Relaxed structures from a DFT study of Mo(CH2CHCH2)(CO) adsorbed on Mo(110)

They can include metastable forms and reference structures, such as a clean host or a free molecule. Learned potentials proposed many of the starting structures, and made any amorphous part.

A slab (C4H5Mo65O), relaxed in rev-vdW-DF2 with the first 32 atoms held:
75
Lattice="10.9074 0 0 -3.6358 10.2836 0 0 0 25" pbc="T T F"
Mo 0 0 6
Mo 2.727 0 6
Mo 5.454 0 6
Mo 8.181 0 6
Mo -0.909 2.571 6
Mo 1.818 2.571 6
Mo 4.545 2.571 6
Mo 7.272 2.571 6
Mo -1.818 5.142 6
Mo 0.909 5.142 6
Mo 3.636 5.142 6
Mo 6.363 5.142 6
Mo -2.727 7.713 6
Mo 0 7.713 6
Mo 2.727 7.713 6
Mo 5.454 7.713 6
Mo 0.909 1.285 8.226
Mo 3.636 1.285 8.226
Mo 6.363 1.285 8.226
Mo 9.089 1.285 8.226
Mo 0 3.856 8.226
Mo 2.727 3.856 8.226
Mo 5.454 3.856 8.226
Mo 8.181 3.856 8.226
Mo -0.909 6.427 8.226
Mo 1.818 6.427 8.226
Mo 4.545 6.427 8.226
Mo 7.272 6.427 8.226
Mo -1.818 8.998 8.226
Mo 0.909 8.998 8.226
Mo 3.636 8.998 8.226
Mo 6.363 8.998 8.226
Mo 7.261 2.551 10.448
Mo 0.907 5.187 10.439
Mo 4.533 10.257 10.437
Mo 2.737 0.014 10.451
Mo -0.904 2.561 10.456
Mo 1.819 2.585 10.458
Mo 4.548 2.571 10.465
Mo -1.797 5.135 10.472
Mo 3.639 5.143 10.463
Mo 6.367 5.136 10.472
Mo -2.705 7.7 10.484
Mo -0.014 7.737 10.456
Mo 2.726 7.714 10.465
Mo 5.444 7.709 10.451
Mo -3.628 10.275 10.491
Mo 1.816 10.277 10.462
Mo 3.648 1.288 12.586
Mo 6.367 1.3 12.607
Mo 9.066 1.309 12.648
Mo 0.08 3.819 12.61
Mo 2.749 3.852 12.606
Mo 5.449 3.86 12.617
Mo 1.799 6.427 12.571
Mo 4.536 6.431 12.61
Mo 7.207 6.416 12.562
Mo 0.906 9.004 12.588
Mo 3.647 9.008 12.593
Mo 6.332 9.027 12.633
Mo 8.132 3.9 12.673
Mo -1.843 8.993 12.718
Mo 0.979 1.231 12.774
Mo -0.9 6.359 12.782
C -1.457 4.627 14.193
Mo -0.892 2.63 14.516
C 7.767 8.878 14.57
O -1.251 5.81 14.746
H 6.659 9.061 14.736
C -2.341 10.098 14.767
C 0.67 1.124 15.069
H 8.064 7.992 15.148
H -1.354 9.958 15.226
H -0.324 0.936 15.603
H 1.323 1.759 15.691

A slab (C4H5Mo65O), relaxed in rev-vdW-DF2 with the first 32 atoms held:
75
Lattice="10.9074 0 0 -3.6358 10.2836 0 0 0 25" pbc="T T F"
Mo 0 0 6
Mo 2.727 0 6
Mo 5.454 0 6
Mo 8.181 0 6
Mo -0.909 2.571 6
Mo 1.818 2.571 6
Mo 4.545 2.571 6
Mo 7.272 2.571 6
Mo -1.818 5.142 6
Mo 0.909 5.142 6
Mo 3.636 5.142 6
Mo 6.363 5.142 6
Mo -2.727 7.713 6
Mo 0 7.713 6
Mo 2.727 7.713 6
Mo 5.454 7.713 6
Mo 0.909 1.285 8.226
Mo 3.636 1.285 8.226
Mo 6.363 1.285 8.226
Mo 9.089 1.285 8.226
Mo 0 3.856 8.226
Mo 2.727 3.856 8.226
Mo 5.454 3.856 8.226
Mo 8.181 3.856 8.226
Mo -0.909 6.427 8.226
Mo 1.818 6.427 8.226
Mo 4.545 6.427 8.226
Mo 7.272 6.427 8.226
Mo -1.818 8.998 8.226
Mo 0.909 8.998 8.226
Mo 3.636 8.998 8.226
Mo 6.363 8.998 8.226
Mo -1.807 5.173 10.431
Mo 5.441 7.699 10.441
Mo -0.925 10.279 10.449
Mo 1.774 10.27 10.435
Mo -0.002 0.013 10.458
Mo -0.902 2.583 10.466
Mo 1.857 2.565 10.471
Mo 4.556 2.558 10.482
Mo 7.284 2.573 10.458
Mo 0.909 5.147 10.463
Mo 3.644 5.14 10.479
Mo 6.376 5.154 10.458
Mo -2.732 7.73 10.477
Mo -0.01 7.719 10.478
Mo 2.724 7.713 10.465
Mo 4.54 10.275 10.46
Mo 0.89 1.249 12.64
Mo 6.417 1.217 12.596
Mo -0.019 3.889 12.571
Mo 2.671 3.909 12.595
Mo -0.946 6.445 12.597
Mo 1.821 6.425 12.611
Mo 4.53 6.419 12.612
Mo 7.27 6.405 12.604
Mo 0.883 9.03 12.573
Mo 3.646 8.983 12.602
Mo 6.339 9.002 12.607
Mo 5.404 3.88 12.695
Mo 8.153 3.857 12.669
Mo -1.826 9.027 12.659
Mo 3.689 1.317 12.791
Mo 9.137 1.293 12.763
C 5.183 2.378 14.197
C -3.322 9.959 14.434
Mo 7.268 2.44 14.528
C -0.277 1.05 14.602
H 6.774 9.183 14.646
O 4.152 1.782 14.764
C 9.206 1.247 15.043
H 0.408 1.814 15.014
H -2.503 9.695 15.13
H 8.787 0.376 15.571
H 9.152 2.166 15.695

A slab (C4H5Mo65O), relaxed in rev-vdW-DF2 with the first 32 atoms held:
75
Lattice="10.9074 0 0 -3.6358 10.2836 0 0 0 25" pbc="T T F"
Mo 0 0 6
Mo 2.727 0 6
Mo 5.454 0 6
Mo 8.181 0 6
Mo -0.909 2.571 6
Mo 1.818 2.571 6
Mo 4.545 2.571 6
Mo 7.272 2.571 6
Mo -1.818 5.142 6
Mo 0.909 5.142 6
Mo 3.636 5.142 6
Mo 6.363 5.142 6
Mo -2.727 7.713 6
Mo 0 7.713 6
Mo 2.727 7.713 6
Mo 5.454 7.713 6
Mo 0.909 1.285 8.226
Mo 3.636 1.285 8.226
Mo 6.363 1.285 8.226
Mo 9.089 1.285 8.226
Mo 0 3.856 8.226
Mo 2.727 3.856 8.226
Mo 5.454 3.856 8.226
Mo 8.181 3.856 8.226
Mo -0.909 6.427 8.226
Mo 1.818 6.427 8.226
Mo 4.545 6.427 8.226
Mo 7.272 6.427 8.226
Mo -1.818 8.998 8.226
Mo 0.909 8.998 8.226
Mo 3.636 8.998 8.226
Mo 6.363 8.998 8.226
Mo 7.267 2.56 10.447
Mo 0.923 5.174 10.44
Mo 0.011 7.72 10.444
Mo 5.446 7.699 10.431
Mo 4.546 10.242 10.45
Mo 2.729 0.001 10.468
Mo 5.452 0.001 10.464
Mo 1.832 2.584 10.452
Mo 4.552 2.573 10.46
Mo 9.988 2.579 10.464
Mo -1.806 5.141 10.483
Mo 3.647 5.14 10.47
Mo 6.383 5.134 10.48
Mo 2.726 7.713 10.467
Mo 8.163 7.722 10.494
Mo 7.257 10.276 10.464
Mo 0.955 1.245 12.647
Mo 3.653 1.277 12.614
Mo 6.344 1.314 12.615
Mo 8.989 1.309 12.58
Mo 2.752 3.837 12.609
Mo 5.474 3.849 12.603
Mo 1.8 6.408 12.589
Mo 4.551 6.437 12.602
Mo 7.198 6.464 12.613
Mo -1.749 8.976 12.584
Mo 0.898 8.984 12.609
Mo 3.663 8.989 12.564
Mo 0.072 3.813 12.656
Mo -0.907 6.378 12.655
Mo 8.201 3.894 12.8
Mo 6.374 9.054 12.806
C 10.496 0.572 14.165
C 8.447 5.622 14.368
Mo -0.882 2.57 14.556
H -1.524 6.203 14.667
H 7.574 6.269 14.704
O 6.75 9.662 14.733
C 8.425 4.338 15.136
H 7.423 4.003 15.434
C -1.403 4 16.06
H -0.62 4.754 16.213
H 9.202 3.482 16.98

A slab (C4H5Mo65O), relaxed in rev-vdW-DF2 with the first 32 atoms held:
75
Lattice="10.9074 0 0 -3.6358 10.2836 0 0 0 25" pbc="T T F"
Mo 0 0 6
Mo 2.727 0 6
Mo 5.454 0 6
Mo 8.181 0 6
Mo -0.909 2.571 6
Mo 1.818 2.571 6
Mo 4.545 2.571 6
Mo 7.272 2.571 6
Mo -1.818 5.142 6
Mo 0.909 5.142 6
Mo 3.636 5.142 6
Mo 6.363 5.142 6
Mo -2.727 7.713 6
Mo 0 7.713 6
Mo 2.727 7.713 6
Mo 5.454 7.713 6
Mo 0.909 1.285 8.226
Mo 3.636 1.285 8.226
Mo 6.363 1.285 8.226
Mo 9.089 1.285 8.226
Mo 0 3.856 8.226
Mo 2.727 3.856 8.226
Mo 5.454 3.856 8.226
Mo 8.181 3.856 8.226
Mo -0.909 6.427 8.226
Mo 1.818 6.427 8.226
Mo 4.545 6.427 8.226
Mo 7.272 6.427 8.226
Mo -1.818 8.998 8.226
Mo 0.909 8.998 8.226
Mo 3.636 8.998 8.226
Mo 6.363 8.998 8.226
Mo 1.839 2.595 10.442
Mo 0.918 5.182 10.441
Mo 5.439 7.696 10.433
Mo 4.535 10.246 10.44
Mo 7.257 10.268 10.45
Mo 4.558 2.572 10.46
Mo 7.275 2.551 10.456
Mo 9.987 2.578 10.464
Mo -1.805 5.139 10.483
Mo 3.65 5.143 10.467
Mo 6.389 5.126 10.481
Mo -0.006 7.731 10.462
Mo 2.721 7.715 10.467
Mo 8.174 7.718 10.502
Mo -0.906 10.276 10.465
Mo 1.812 10.282 10.466
Mo 0.989 1.328 12.569
Mo 3.669 1.283 12.611
Mo 6.348 1.301 12.619
Mo 9.001 1.26 12.616
Mo 5.473 3.845 12.603
Mo 2.765 3.858 12.599
Mo 1.8 6.411 12.589
Mo 4.553 6.445 12.599
Mo 7.207 6.421 12.606
Mo 0.863 8.996 12.609
Mo 3.657 8.99 12.579
Mo 0.074 3.83 12.653
Mo -0.927 6.389 12.669
Mo -1.802 8.988 12.679
Mo 6.353 9.038 12.692
Mo 8.235 3.855 12.812
C 10.623 0.565 14.104
C 8.441 5.589 14.381
O 7.425 9.61 14.422
Mo -0.829 2.503 14.57
H -1.543 6.191 14.678
H 7.551 6.213 14.711
C 8.447 4.305 15.143
H 7.457 3.958 15.461
C -1.349 3.973 16.032
H -0.579 4.741 16.182
H 9.283 3.44 16.954
